Relaxed surfaces of Sn3Se3S3Be2Cl4 (P-1)

Miller indices refer to the conventional cell with roughly a = 6.5 Å, b = 11.0 Å, c = 12.7 Å, alpha = 89.8°, beta = 100.7°, gamma = 90.0°. A slab's termination, or an adsorbate's site, needn't be the most stable one. Unless it was free, the lattice is the bulk crystal's, which may come from another functional.

A (001) slab (4 Be, 8 Cl, 6 S, 6 Se and 6 Sn atoms), relaxed in r2SCAN with the first 10 atoms held:
30
Lattice="6.5222 0 0 -0.0001 11.0293 0 0 0 23.3553" pbc="T T F"
S 5.637 5.507 10.21
S 2.37 7.315 10.221
S 2.384 10.997 10.229
Se 5.639 1.823 10.379
Se 2.359 3.683 10.355
Se 5.634 9.145 10.402
Cl 1.032 5.483 13.763
Cl 0.923 10.997 13.852
Cl 3.123 8.283 14.043
Cl 3.132 2.681 14.057
Se 1.295 5.517 7.143
Se 1.289 1.81 7.166
Se 4.567 10.98 7.185
S 4.547 3.666 7.314
S 4.557 7.346 7.322
S 1.288 9.155 7.332
Sn 0.169 3.68 8.749
Sn 3.464 1.817 8.771
Sn 3.493 5.517 8.753
Sn 0.203 7.331 8.771
Sn 3.433 9.145 8.788
Sn 0.237 10.983 8.794
Be 1.904 1.345 15.015
Be 1.962 4.104 14.967
Be 1.963 6.863 14.965
Be 1.905 9.618 15.012
Cl 0.739 2.764 15.928
Cl 0.745 8.202 15.936
Cl 2.937 5.483 16.131
Cl 2.839 10.996 16.212
